Relaxed point defects in La2Zn2SbAsO2 (Pmma)

Each is one defect in a periodic cell, named by the atoms that it adds and removes. Nearby atoms may have rearranged, and its site needn't be the most stable one. Unless it was free, the lattice is the bulk crystal's, which may come from another functional.

One O vacancy (As8La16O15Sb8Zn16, charge +1, atomic moments summing to 0.4 μB), relaxed in r2SCAN:
63
Lattice="11.7619 0 0 0 -11.8101 0 5.8809 -5.9051 -9.3566" pbc="T T T"
O 8.764 -16.23 -9.352
O 8.828 -7.406 -9.35
O 8.818 -10.331 -9.348
La 10.291 -14.769 -8.174
La 7.347 -11.821 -8.174
La 13.221 -11.805 -8.171
La 10.302 -8.876 -8.162
La 16.171 -8.87 -8.186
La 13.231 -5.911 -8.188
La 16.083 -14.687 -8.111
La 7.429 -6.002 -8.114
Sb 4.443 -5.873 -6.4
As 7.331 -14.79 -6.298
Sb 4.402 -11.794 -6.303
Sb 10.292 -11.818 -6.32
As 13.231 -8.864 -6.268
As 7.375 -8.847 -6.261
Sb 10.316 -5.91 -6.311
As 13.248 -14.729 -6.248
Zn 14.712 -7.442 -4.757
Zn 5.877 -13.397 -4.68
Zn 8.794 -13.393 -4.719
Zn 5.878 -10.198 -4.694
Zn 8.834 -10.24 -4.656
Zn 11.765 -10.242 -4.685
Zn 8.853 -7.483 -4.665
Zn 5.885 -7.441 -4.706
Zn 2.972 -4.328 -4.701
Zn 5.881 -4.335 -4.691
Zn 8.818 -4.335 -4.68
Zn 11.768 -4.303 -4.693
Zn 2.937 -13.354 -4.64
Zn 11.765 -13.353 -4.636
Zn 2.915 -10.226 -4.639
Zn 11.768 -7.502 -4.644
As 10.311 -8.882 -3.055
As 4.399 -8.809 -3.12
Sb 13.248 -5.888 -3.061
As 4.415 -2.957 -3.09
As 10.282 -2.942 -3.098
Sb 7.327 -11.803 -3.049
Sb 13.213 -11.782 -2.969
Sb 7.355 -5.907 -3.039
La 10.207 -11.902 -1.261
La 4.412 -11.814 -1.176
La 7.352 -8.86 -1.189
La 1.553 -8.779 -1.247
La 4.42 -5.897 -1.188
La 10.295 -5.913 -1.187
La 1.472 -2.963 -1.182
La 7.336 -2.968 -1.198
O 5.879 -10.328 -0.003
O 8.884 -10.322 -0.008
O 11.762 -7.464 -0.005
O 2.943 -7.391 -0.008
O 5.881 -7.397 0.001
O 8.813 -7.39 0.001
O 5.879 -4.424 -0.003
O 8.825 -4.424 -0.01
O 11.761 -4.437 -0.004
O 5.883 -1.485 -0.003
O 8.815 -1.497 -0.022
O 0.004 -1.45 -0.001

One As vacancy (As7La16O16Sb8Zn16, charge -3), loosely relaxed in r2SCAN:
63
Lattice="11.7619 0 0 0 -11.8101 0 5.8809 -5.9051 -9.3566" pbc="T T T"
O 11.778 -16.225 -9.309
O 14.72 -16.236 -9.319
O 11.792 -13.288 -9.304
O 14.729 -13.307 -9.321
O 5.907 -10.356 -9.321
O 8.86 -10.331 -9.309
O 11.807 -10.336 -9.328
O 14.738 -10.348 -9.31
O 5.902 -7.399 -9.309
O 8.84 -7.395 -9.311
O 14.728 -7.419 -9.329
La 16.22 -14.814 -8.157
La 7.413 -11.84 -8.177
La 10.326 -8.862 -8.152
La 7.365 -5.887 -8.152
La 13.236 -5.921 -8.166
La 10.276 -14.77 -8.133
La 13.26 -11.829 -8.133
La 16.206 -8.881 -8.15
Zn 7.397 -14.849 -6.398
Sb 10.317 -11.83 -6.266
As 13.308 -8.911 -6.253
Sb 4.392 -5.946 -6.297
Sb 10.291 -5.879 -6.29
As 13.236 -14.784 -6.175
Sb 4.574 -11.962 -6.221
As 7.356 -8.87 -6.228
Zn 6.006 -4.299 -4.782
Zn 8.756 -13.7 -4.696
Zn 3.014 -10.297 -4.666
Zn 8.828 -10.287 -4.654
Zn 11.783 -10.245 -4.716
Zn 2.945 -7.498 -4.686
Zn 11.772 -7.482 -4.685
Zn 8.826 -7.399 -4.678
Zn 2.973 -13.421 -4.617
Zn 11.723 -13.408 -4.572
Zn 5.922 -10.245 -4.628
Zn 5.906 -7.462 -4.608
Zn 2.992 -4.349 -4.616
Zn 11.608 -4.329 -4.597
Zn 6.103 -13.629 -4.473
As 4.399 -8.867 -3.078
As 10.307 -8.859 -3.11
Sb 7.373 -5.866 -3.053
Sb 13.262 -11.783 -3.019
Sb 13.242 -5.927 -3.017
As 10.317 -2.932 -2.967
Sb 7.37 -11.748 -2.928
As 4.313 -2.967 -2.928
La 4.441 -11.827 -1.174
La 10.301 -11.848 -1.193
La 1.494 -8.87 -1.153
La 7.365 -8.848 -1.151
La 4.471 -5.89 -1.193
La 10.307 -5.909 -1.186
La 7.401 -2.974 -1.214
La 1.495 -2.948 -1.156
O 11.76 -10.362 -0.045
O 2.98 -10.348 -0.036
O 0.019 -7.398 -0.015
O 2.99 -7.385 -0.031
O 5.917 -1.508 0

One As vacancy (As7La16O16Sb8Zn16, charge +1), loosely relaxed in r2SCAN:
63
Lattice="11.7619 0 0 0 -11.8101 0 5.8809 -5.9051 -9.3566" pbc="T T T"
O 5.886 -16.222 -9.325
O 8.817 -16.218 -9.315
O 5.89 -13.299 -9.313
O 8.813 -13.3 -9.312
O 11.757 -10.332 -9.336
O 14.707 -10.327 -9.33
O 11.757 -7.381 -9.328
O 14.705 -7.385 -9.332
La 10.338 -14.764 -8.196
La 16.115 -14.764 -8.205
La 7.351 -11.754 -8.206
La 13.227 -11.817 -8.173
La 10.283 -8.864 -8.174
La 16.176 -8.856 -8.165
La 7.354 -5.954 -8.213
La 13.235 -5.895 -8.169
Sb 4.475 -11.88 -6.312
Sb 10.214 -11.887 -6.314
As 7.349 -8.85 -6.26
Sb 4.492 -5.825 -6.308
Sb 10.217 -5.836 -6.314
As 13.239 -14.764 -6.249
As 13.236 -8.854 -6.226
Zn 6.017 -13.48 -4.727
Zn 8.699 -13.477 -4.714
Zn 2.955 -13.385 -4.677
Zn 11.751 -13.386 -4.669
Zn 11.74 -10.257 -4.665
Zn 5.886 -10.238 -4.688
Zn 8.822 -10.238 -4.673
Zn 2.968 -7.452 -4.657
Zn 5.88 -7.473 -4.66
Zn 8.822 -7.478 -4.684
Zn 2.965 -4.328 -4.655
Zn 6.009 -4.251 -4.686
Zn 11.758 -4.328 -4.684
Zn 8.697 -4.236 -4.725
Zn 2.966 -10.26 -4.636
Zn 11.735 -7.455 -4.636
As 4.419 -8.856 -3.083
As 10.287 -8.861 -3.085
As 10.251 -2.962 -3.118
As 4.476 -2.945 -3.107
Sb 7.352 -11.827 -3.047
Sb 13.228 -11.815 -3.027
Sb 7.366 -5.884 -3.032
Sb 13.24 -5.895 -3.027
La 4.417 -11.811 -1.18
La 10.284 -11.813 -1.179
La 1.476 -8.853 -1.163
La 7.355 -8.86 -1.221
La 4.415 -5.901 -1.176
La 10.293 -5.892 -1.184
La 1.462 -2.955 -1.214
La 7.355 -2.943 -1.151
O 5.897 -10.324 -0.017
O 8.809 -10.328 -0.021
O 5.896 -7.399 -0.027
O 8.807 -7.389 -0.021
O 2.935 -4.404 -0.027
O 11.756 -4.402 -0.014
O 2.937 -1.502 -0.02
O 11.757 -1.495 -0.016

One As vacancy (As7La16O16Sb8Zn16, charge -1), loosely relaxed in r2SCAN:
63
Lattice="11.7619 0 0 0 -11.8101 0 5.8809 -5.9051 -9.3566" pbc="T T T"
O 14.702 -10.326 -9.355
O 5.876 -16.223 -9.294
O 8.817 -16.212 -9.271
O 5.893 -13.311 -9.276
O 8.823 -13.306 -9.282
O 5.891 -10.342 -9.311
O 8.831 -10.33 -9.332
O 5.88 -7.384 -9.333
O 8.821 -7.38 -9.325
La 7.362 -11.768 -8.154
La 13.229 -11.808 -8.178
La 10.3 -8.861 -8.161
La 16.16 -8.853 -8.173
La 7.339 -5.954 -8.158
La 13.232 -5.912 -8.169
La 10.341 -14.753 -8.133
La 16.123 -14.772 -8.134
Sb 4.386 -11.826 -6.3
Sb 10.303 -11.832 -6.304
As 7.356 -8.852 -6.252
Sb 4.404 -5.908 -6.327
Sb 10.289 -5.88 -6.296
As 13.242 -14.766 -6.209
As 13.216 -8.854 -6.238
Zn 8.521 -13.65 -5.153
Zn 6.235 -4.025 -5.25
Zn 5.716 -13.525 -4.668
Zn 8.814 -10.273 -4.683
Zn 5.885 -10.243 -4.679
Zn 11.723 -10.228 -4.688
Zn 2.972 -7.487 -4.699
Zn 5.882 -7.434 -4.676
Zn 11.69 -13.389 -4.59
Zn 14.64 -13.374 -4.597
Zn 2.939 -10.223 -4.631
Zn 8.8 -7.45 -4.649
Zn 11.743 -7.484 -4.626
Zn 3.035 -4.356 -4.618
Zn 11.831 -4.35 -4.61
Zn 8.993 -4.16 -4.645
Sb 7.367 -11.953 -3.172
Sb 7.324 -5.733 -3.185
As 4.452 -8.858 -3.08
As 10.244 -8.857 -3.075
Sb 13.205 -11.739 -2.995
Sb 13.271 -5.977 -3.002
As 4.286 -2.934 -2.979
As 10.458 -2.999 -2.938
La 4.407 -11.807 -1.177
La 10.289 -11.815 -1.183
La 7.35 -8.861 -1.227
La 4.418 -5.894 -1.184
La 10.301 -5.896 -1.17
La 1.47 -2.954 -1.189
La 7.355 -2.952 -1.216
La 1.477 -8.858 -1.12
O 5.895 -10.321 -0.013
O 8.8 -10.325 -0.019
O 5.901 -7.391 -0.032
O 8.806 -7.397 -0.023
O 5.884 -4.419 -0.004
O 5.883 -1.482 -0.002
O 8.812 -1.487 -0.014

One As vacancy (As7La16O16Sb8Zn16, charge -2, atomic moments summing to 0.5 μB), loosely relaxed in r2SCAN:
63
Lattice="11.7619 0 0 0 -11.8101 0 5.8809 -5.9051 -9.3566" pbc="T T T"
O 11.792 -7.412 -9.352
O 11.784 -16.226 -9.319
O 14.721 -16.23 -9.328
O 11.794 -13.293 -9.318
O 14.725 -13.3 -9.327
O 5.913 -10.35 -9.329
O 14.739 -10.352 -9.302
O 8.857 -10.333 -9.338
O 11.799 -10.342 -9.32
O 5.907 -7.41 -9.319
O 8.853 -7.411 -9.34
O 14.732 -7.414 -9.322
La 10.295 -14.783 -8.155
La 16.215 -14.81 -8.182
La 7.405 -11.826 -8.191
La 10.324 -8.864 -8.155
La 16.205 -8.878 -8.151
La 7.372 -5.902 -8.174
La 13.243 -5.92 -8.17
La 13.253 -11.826 -8.137
Zn 7.396 -14.949 -6.321
Sb 4.421 -5.917 -6.293
Sb 10.283 -5.879 -6.3
As 13.225 -14.779 -6.186
Sb 4.57 -11.957 -6.237
Sb 10.259 -11.886 -6.249
As 7.36 -8.869 -6.231
As 13.297 -8.927 -6.246
Zn 3.019 -10.295 -4.656
Zn 11.763 -10.267 -4.706
Zn 2.945 -7.494 -4.685
Zn 11.769 -7.48 -4.692
Zn 8.826 -7.4 -4.685
Zn 8.738 -13.675 -4.598
Zn 2.964 -13.412 -4.643
Zn 11.727 -13.422 -4.56
Zn 8.828 -10.264 -4.64
Zn 5.929 -10.245 -4.634
Zn 5.91 -7.457 -4.613
Zn 2.957 -4.346 -4.645
Zn 5.909 -4.307 -4.627
Zn 11.595 -4.333 -4.611
Zn 6.15 -13.529 -4.505
As 4.414 -8.856 -3.085
As 10.312 -8.847 -3.111
Sb 7.388 -5.848 -3.062
Sb 13.271 -11.798 -3.023
Sb 13.246 -5.915 -3.026
As 4.392 -2.956 -3.002
As 10.317 -2.95 -2.956
Sb 7.382 -11.726 -2.905
La 10.309 -11.851 -1.188
La 4.449 -11.825 -1.179
La 1.498 -8.871 -1.17
La 7.367 -8.845 -1.165
La 4.47 -5.908 -1.173
La 10.308 -5.903 -1.186
La 7.406 -2.971 -1.182
La 1.484 -2.95 -1.172
O 11.769 -10.357 -0.053
O 2.982 -10.347 -0.044
O 0.028 -7.401 -0.009
O 2.978 -7.397 -0.011

One Sb vacancy (As8La16O16Sb7Zn16, charge -3), loosely relaxed in r2SCAN:
63
Lattice="11.7619 0 0 0 -11.8101 0 5.8809 -5.9051 -9.3566" pbc="T T T"
O 11.74 -16.239 -9.334
La 10.258 -14.761 -8.182
La 16.179 -14.773 -8.184
La 7.335 -11.81 -8.182
La 13.198 -11.811 -8.227
La 10.262 -8.863 -8.198
La 16.178 -8.833 -8.176
La 13.226 -5.901 -8.162
La 7.337 -5.908 -8.128
As 7.275 -14.661 -6.442
Sb 10.283 -11.814 -6.369
As 7.33 -8.874 -6.44
Sb 4.404 -5.88 -6.363
As 13.194 -14.736 -6.281
Sb 4.331 -11.794 -6.35
As 13.226 -8.832 -6.301
Sb 10.02 -5.925 -6.102
Zn 8.783 -13.573 -4.774
Zn 5.86 -13.463 -4.756
Zn 11.828 -10.303 -4.771
Zn 5.908 -10.132 -4.823
Zn 8.793 -10.077 -4.796
Zn 11.629 -4.312 -4.758
Zn 2.993 -13.447 -4.686
Zn 11.76 -13.339 -4.68
Zn 2.975 -10.173 -4.667
Zn 11.654 -7.516 -4.727
Zn 3.009 -7.442 -4.734
Zn 6.276 -4.531 -4.65
Zn 14.714 -4.363 -4.716
Zn 6.32 -7.254 -4.489
Zn 8.559 -4.765 -3.762
Zn 8.683 -7.156 -3.741
Sb 7.331 -11.809 -3.157
As 4.499 -8.786 -3.168
Sb 13.322 -11.829 -3.059
As 10.387 -9.046 -3.105
Sb 13.192 -5.917 -3.106
As 4.474 -3.061 -3.14
As 10.326 -2.871 -3.09
La 4.39 -5.911 -1.27
La 4.416 -11.808 -1.204
La 10.29 -11.81 -1.209
La 1.455 -8.868 -1.203
La 7.35 -8.867 -1.243
La 10.297 -5.889 -1.174
La 1.456 -2.945 -1.204
La 7.362 -2.935 -1.242
O 2.955 -7.385 -0.064
O 5.883 -7.379 -0.108
O 2.96 -4.436 -0.07
O 5.888 -4.439 -0.114
O 2.95 -10.324 -0.024
O 8.787 -10.33 -0.026
O 11.757 -10.331 -0.017
O 8.788 -7.389 -0.048
O 11.755 -7.398 -0.046
O 8.795 -4.409 -0.033
O 11.757 -4.407 -0.025
O 2.946 -1.485 -0.039
O 5.865 -1.473 0
O 8.791 -1.468 -0.025
O 11.763 -1.475 -0.013

One Sb vacancy (As8La16O16Sb7Zn16, charge -1), loosely relaxed in r2SCAN:
63
Lattice="11.7619 0 0 0 -11.8101 0 5.8809 -5.9051 -9.3566" pbc="T T T"
O 11.76 -16.254 -9.334
O 14.695 -16.247 -9.343
O 11.761 -7.372 -9.339
O 14.703 -7.367 -9.339
La 13.227 -11.816 -8.254
La 10.272 -14.77 -8.19
La 16.177 -14.76 -8.205
La 7.35 -11.811 -8.179
La 10.274 -8.87 -8.204
La 16.179 -8.854 -8.188
La 7.346 -5.908 -8.172
La 13.229 -5.907 -8.15
Sb 4.352 -11.79 -6.368
Sb 10.349 -11.838 -6.364
As 7.385 -8.928 -6.376
As 13.236 -14.807 -6.298
As 7.329 -14.723 -6.34
As 13.226 -8.816 -6.285
Sb 4.6 -5.912 -6.132
Sb 10.088 -5.889 -6.134
Zn 8.834 -13.49 -4.765
Zn 5.871 -13.39 -4.77
Zn 8.83 -10.237 -4.774
Zn 5.879 -10.125 -4.785
Zn 11.773 -13.412 -4.694
Zn 14.698 -13.399 -4.742
Zn 11.758 -10.218 -4.741
Zn 14.696 -10.22 -4.687
Zn 3 -7.48 -4.69
Zn 11.705 -7.472 -4.693
Zn 2.983 -4.337 -4.69
Zn 11.708 -4.332 -4.704
Zn 8.549 -7.474 -4.461
Zn 6.136 -4.352 -4.431
Zn 6.151 -7.287 -4.165
Zn 8.544 -4.523 -4.155
Sb 7.347 -11.806 -3.126
Sb 13.231 -11.807 -3.067
As 4.405 -8.898 -3.082
As 10.253 -8.864 -3.106
Sb 13.231 -5.908 -3.069
As 4.436 -2.944 -3.105
As 10.318 -2.923 -3.081
La 4.418 -11.809 -1.211
La 10.281 -11.811 -1.21
La 1.466 -8.854 -1.204
La 7.34 -8.896 -1.242
La 4.389 -5.915 -1.234
La 10.316 -5.895 -1.237
La 1.465 -2.954 -1.207
La 7.361 -2.91 -1.229
O 5.892 -7.386 -0.107
O 8.799 -7.379 -0.115
O 2.954 -4.437 -0.053
O 5.898 -4.435 -0.114
O 8.812 -4.423 -0.094
O 2.946 -10.326 -0.02
O 11.753 -10.326 -0.026
O 2.948 -7.39 -0.038
O 11.747 -7.378 -0.043
O 11.746 -4.425 -0.04
O 2.944 -1.488 -0.028
O 11.759 -1.483 -0.016

One Sb vacancy (As8La16O16Sb7Zn16, charge -2, atomic moments summing to 0.5 μB), loosely relaxed in r2SCAN:
63
Lattice="11.7619 0 0 0 -11.8101 0 5.8809 -5.9051 -9.3566" pbc="T T T"
O 11.752 -16.246 -9.339
O 11.756 -7.375 -9.349
La 10.269 -14.77 -8.187
La 16.177 -14.765 -8.2
La 7.334 -11.806 -8.181
La 13.216 -11.814 -8.244
La 10.265 -8.865 -8.209
La 16.184 -8.855 -8.187
La 7.351 -5.912 -8.159
La 13.226 -5.905 -8.155
As 7.31 -14.72 -6.37
Sb 4.342 -11.798 -6.365
Sb 10.305 -11.823 -6.359
As 7.344 -8.906 -6.425
As 13.219 -14.771 -6.291
As 13.223 -8.833 -6.304
Sb 4.507 -5.896 -6.259
Sb 10.058 -5.913 -6.128
Zn 8.811 -13.544 -4.754
Zn 5.867 -13.429 -4.766
Zn 11.789 -10.257 -4.76
Zn 5.901 -10.152 -4.824
Zn 8.81 -10.106 -4.781
Zn 11.769 -13.374 -4.687
Zn 14.727 -13.417 -4.725
Zn 2.958 -10.19 -4.685
Zn 2.984 -7.458 -4.729
Zn 11.667 -7.504 -4.725
Zn 2.967 -4.346 -4.699
Zn 11.658 -4.317 -4.742
Zn 6.208 -4.435 -4.532
Zn 6.218 -7.349 -4.431
Zn 8.612 -7.182 -3.969
Zn 8.569 -4.681 -3.838
Sb 7.348 -11.802 -3.149
Sb 13.278 -11.808 -3.071
As 10.321 -8.942 -3.086
As 4.456 -8.835 -3.144
Sb 13.205 -5.916 -3.1
As 4.456 -3 -3.122
As 10.341 -2.886 -3.074
La 4.389 -5.914 -1.259
La 4.418 -11.81 -1.205
La 10.291 -11.809 -1.213
La 1.458 -8.864 -1.2
La 7.347 -8.882 -1.245
La 10.299 -5.899 -1.201
La 1.457 -2.946 -1.207
La 7.359 -2.926 -1.23
O 5.887 -7.383 -0.111
O 8.789 -7.39 -0.083
O 2.954 -4.441 -0.064
O 5.891 -4.442 -0.111
O 8.802 -4.416 -0.063
O 2.951 -10.323 -0.027
O 8.802 -10.338 -0.006
O 11.756 -10.331 -0.017
O 2.953 -7.389 -0.049
O 11.756 -7.396 -0.04
O 11.755 -4.421 -0.042
O 2.946 -1.487 -0.039
O 8.808 -1.464 -0.007
O 11.759 -1.477 -0.014

One La vacancy (As8La15O16Sb8Zn16, charge -3), loosely relaxed in r2SCAN:
63
Lattice="11.7619 0 0 0 -11.8101 0 5.8809 -5.9051 -9.3566" pbc="T T T"
O 11.801 -16.221 -9.31
O 14.667 -16.221 -9.312
O 11.77 -13.288 -9.341
O 14.697 -13.291 -9.346
O 5.88 -13.247 -9.323
O 8.825 -13.25 -9.328
O 5.878 -10.377 -9.327
O 8.826 -10.377 -9.326
O 11.766 -10.34 -9.342
O 14.701 -10.336 -9.338
O 11.803 -7.408 -9.307
O 14.666 -7.406 -9.316
La 10.256 -14.783 -8.173
La 16.213 -14.786 -8.178
La 13.234 -11.815 -8.174
La 10.251 -8.845 -8.174
La 16.208 -8.844 -8.168
La 7.349 -11.816 -8.141
La 13.232 -5.914 -8.145
Sb 4.518 -5.915 -6.426
Sb 10.19 -5.902 -6.42
As 7.356 -14.666 -6.26
Sb 4.369 -11.814 -6.278
Sb 10.335 -11.822 -6.27
As 7.354 -8.952 -6.272
As 13.235 -14.802 -6.243
As 13.231 -8.82 -6.243
Zn 8.791 -7.481 -4.769
Zn 5.91 -4.33 -4.77
Zn 2.937 -13.43 -4.661
Zn 5.902 -10.263 -4.66
Zn 11.771 -10.189 -4.663
Zn 5.919 -7.486 -4.746
Zn 2.982 -7.392 -4.742
Zn 11.721 -7.392 -4.72
Zn 2.983 -4.428 -4.726
Zn 11.726 -4.421 -4.742
Zn 8.781 -4.342 -4.741
Zn 5.904 -13.36 -4.63
Zn 8.802 -13.359 -4.642
Zn 11.772 -13.437 -4.623
Zn 8.793 -10.266 -4.632
Zn 2.932 -10.194 -4.632
As 4.445 -8.804 -3.134
As 10.266 -8.808 -3.136
Sb 7.348 -5.907 -3.056
As 4.434 -3.01 -3.133
As 10.263 -3.021 -3.129
Sb 13.233 -11.81 -3.024
Sb 13.235 -5.912 -3.018
Sb 7.344 -11.811 -2.94
La 4.397 -5.908 -1.158
La 10.312 -5.908 -1.159
La 4.335 -11.814 -1.079
La 10.371 -11.811 -1.084
La 1.472 -8.907 -1.121
La 7.353 -8.879 -1.147
La 1.473 -2.909 -1.131
La 7.353 -2.936 -1.142
O 11.604 -10.15 -0.163
O 3.106 -10.147 -0.161
O 3.102 -1.669 -0.164
O 11.601 -1.672 -0.162

One interstitial O atom (As8La16O17Sb8Zn16, charge -2), loosely relaxed in r2SCAN:
65
Lattice="11.7619 0 0 0 -11.8101 0 5.8809 -5.9051 -9.3566" pbc="T T T"
O 17.595 -7.404 -9.355
O 8.771 -16.21 -9.335
O 11.728 -16.227 -9.322
O 5.898 -13.338 -9.349
O 5.866 -10.352 -9.332
La 10.244 -14.741 -8.176
La 7.369 -11.848 -8.194
La 13.215 -11.818 -8.186
La 10.269 -8.87 -8.177
La 16.12 -8.869 -8.193
La 13.215 -5.947 -8.199
La 16.247 -14.914 -8.139
La 7.181 -5.819 -8.114
O 5.957 -16.137 -6.878
Sb 4.409 -11.836 -6.371
As 13.247 -14.774 -6.307
Sb 10.352 -11.766 -6.347
As 13.151 -8.954 -6.276
As 7.354 -8.874 -6.275
Sb 10.264 -5.893 -6.335
Sb 4.105 -6.227 -6.25
As 7.816 -14.271 -6.03
Zn 6.133 -4.128 -4.923
Zn 2.975 -13.423 -4.722
Zn 11.815 -13.383 -4.734
Zn 5.961 -13.281 -4.659
Zn 11.763 -10.263 -4.698
Zn 14.7 -10.296 -4.697
Zn 5.872 -10.237 -4.738
Zn 8.827 -10.25 -4.695
Zn 5.823 -7.468 -4.696
Zn 8.819 -7.484 -4.696
Zn 11.745 -7.493 -4.702
Zn 3.002 -4.397 -4.722
Zn 11.806 -4.336 -4.743
Zn 14.549 -7.647 -4.593
Zn 8.919 -4.204 -4.633
Zn 9.087 -13.123 -4.379
As 4.485 -3 -3.213
As 4.413 -8.939 -3.07
As 10.289 -8.866 -3.109
Sb 7.339 -5.872 -3.133
Sb 13.264 -11.853 -3.049
Sb 13.193 -5.897 -3.022
As 10.436 -2.954 -3.017
Sb 7.311 -11.711 -2.947
La 10.261 -11.848 -1.237
La 1.463 -8.865 -1.243
La 4.406 -5.902 -1.229
La 7.317 -2.97 -1.225
La 4.358 -11.807 -1.124
La 7.348 -8.861 -1.141
La 10.282 -5.948 -1.147
La 1.446 -2.949 -1.142
O 11.725 -10.361 -0.23
O 2.943 -7.391 -0.072
O 8.772 -1.532 -0.07
O 8.805 -10.371 0.001
O 5.856 -7.37 -0.016
O 8.782 -7.38 -0.026
O 2.952 -4.44 -0.015
O 5.862 -4.429 -0.039
O 8.787 -4.433 -0.028
O 2.943 -1.526 -0.015
O 5.86 -1.513 -0.014

One interstitial As atom (As9La16O16Sb8Zn16, charge +1), loosely relaxed in r2SCAN:
65
Lattice="11.7619 0 0 0 -11.8101 0 5.8809 -5.9051 -9.3566" pbc="T T T"
O 5.849 -10.346 -9.26
O 11.751 -10.307 -9.342
O 14.705 -10.298 -9.327
O 5.848 -7.35 -9.266
O 8.8 -7.36 -9.265
O 11.756 -7.394 -9.346
O 14.708 -7.391 -9.335
O 8.797 -10.343 -9.245
La 16.034 -14.749 -8.453
La 10.374 -14.767 -8.326
La 7.344 -11.878 -8.161
La 13.227 -11.82 -8.231
La 13.228 -5.883 -8.238
La 7.356 -5.829 -8.174
La 10.285 -8.851 -8.136
La 16.15 -8.853 -8.11
As 8.203 -14.783 -6.313
As 13.209 -14.784 -6.324
Sb 4.401 -11.892 -6.304
Sb 10.347 -11.815 -6.313
As 7.333 -8.875 -6.314
As 13.333 -8.828 -6.26
Sb 10.367 -5.916 -6.341
Sb 4.468 -5.774 -6.251
As 5.939 -14.959 -6.076
Zn 5.87 -10.235 -4.763
Zn 8.797 -7.451 -4.821
Zn 11.798 -13.387 -4.672
Zn 14.544 -13.351 -4.732
Zn 8.788 -10.263 -4.728
Zn 2.981 -10.235 -4.68
Zn 11.765 -10.179 -4.682
Zn 5.937 -7.462 -4.702
Zn 11.772 -7.499 -4.705
Zn 11.774 -4.328 -4.694
Zn 14.561 -4.326 -4.665
Zn 2.921 -7.461 -4.611
Zn 9.002 -13.33 -4.469
Zn 9.063 -4.396 -4.473
Zn 5.455 -13.308 -4.231
Zn 5.516 -4.374 -4.045
As 10.19 -8.82 -3.156
Sb 7.305 -11.877 -3.07
As 4.459 -8.826 -3.13
Sb 13.211 -11.75 -3.043
Sb 13.183 -5.913 -3.018
Sb 7.367 -5.83 -3.047
As 10.467 -2.924 -2.953
As 3.984 -2.93 -2.84
La 7.297 -8.847 -1.363
La 10.304 -11.854 -1.215
La 4.371 -11.842 -1.175
La 1.471 -8.847 -1.24
La 4.364 -5.86 -1.155
La 10.302 -5.832 -1.201
La 7.355 -2.939 -1.14
La 1.427 -2.943 -1.048
O 8.753 -10.355 -0.171
O 8.749 -7.336 -0.163
O 2.941 -10.32 -0.075
O 5.9 -10.344 -0.116
O 11.754 -10.325 -0.087
O 2.935 -7.386 -0.068
O 5.899 -7.356 -0.099
O 11.759 -7.374 -0.073

One interstitial As atom (As9La16O16Sb8Zn16, charge +3), loosely relaxed in r2SCAN:
65
Lattice="11.7619 0 0 0 -11.8101 0 5.8809 -5.9051 -9.3566" pbc="T T T"
O 11.764 -16.241 -9.331
O 14.701 -16.24 -9.338
La 7.329 -5.863 -8.466
La 16.175 -14.759 -8.21
La 10.293 -14.749 -8.212
La 7.354 -11.815 -8.207
La 13.23 -11.801 -8.218
La 10.298 -8.854 -8.248
La 16.16 -8.852 -8.242
La 13.241 -5.912 -8.183
Sb 4.445 -11.775 -6.367
Sb 10.279 -11.78 -6.387
As 13.212 -14.783 -6.296
As 13.221 -8.867 -6.34
Sb 4.433 -5.934 -6.292
As 7.366 -14.758 -6.242
Sb 10.283 -5.958 -6.227
As 7.413 -8.864 -6.052
As 7.534 -6.406 -5.639
Zn 11.832 -10.307 -4.774
Zn 14.648 -10.285 -4.755
Zn 14.704 -13.353 -4.724
Zn 5.882 -13.291 -4.677
Zn 11.775 -13.338 -4.73
Zn 8.798 -13.246 -4.728
Zn 14.601 -7.504 -4.736
Zn 14.673 -4.284 -4.671
Zn 5.718 -4.118 -4.749
Zn 5.766 -10.231 -4.586
Zn 11.863 -7.568 -4.636
Zn 11.749 -4.244 -4.635
Zn 8.899 -4.071 -4.605
Zn 8.974 -10.33 -4.538
Zn 9.22 -7.697 -4.384
Zn 5.496 -7.509 -4.374
Sb 13.243 -11.824 -3.055
Sb 13.217 -5.877 -3.069
As 4.402 -2.9 -3.085
As 10.301 -2.837 -3.069
Sb 7.329 -11.754 -3.022
As 4.231 -8.951 -3.003
Sb 7.375 -5.939 -3.035
As 10.494 -9.002 -2.949
La 1.473 -2.976 -1.252
La 4.445 -11.804 -1.227
La 10.249 -11.814 -1.235
La 1.482 -8.795 -1.234
La 4.382 -5.892 -1.194
La 10.326 -5.9 -1.18
La 7.346 -2.911 -1.216
La 7.353 -8.88 -1.149
O 2.976 -10.281 -0.067
O 11.728 -10.285 -0.094
O 5.887 -4.424 -0.081
O 8.816 -4.418 -0.075
O 2.96 -1.5 -0.094
O 11.738 -1.503 -0.102
O 0.009 -7.371 0
O 2.941 -7.368 -0.007
O 5.885 -7.374 -0.045
O 8.826 -7.385 -0.031
O 0.008 -4.413 -0.013
O 2.934 -4.414 -0.023
O 5.891 -1.471 -0.009
O 8.806 -1.479 -0.017
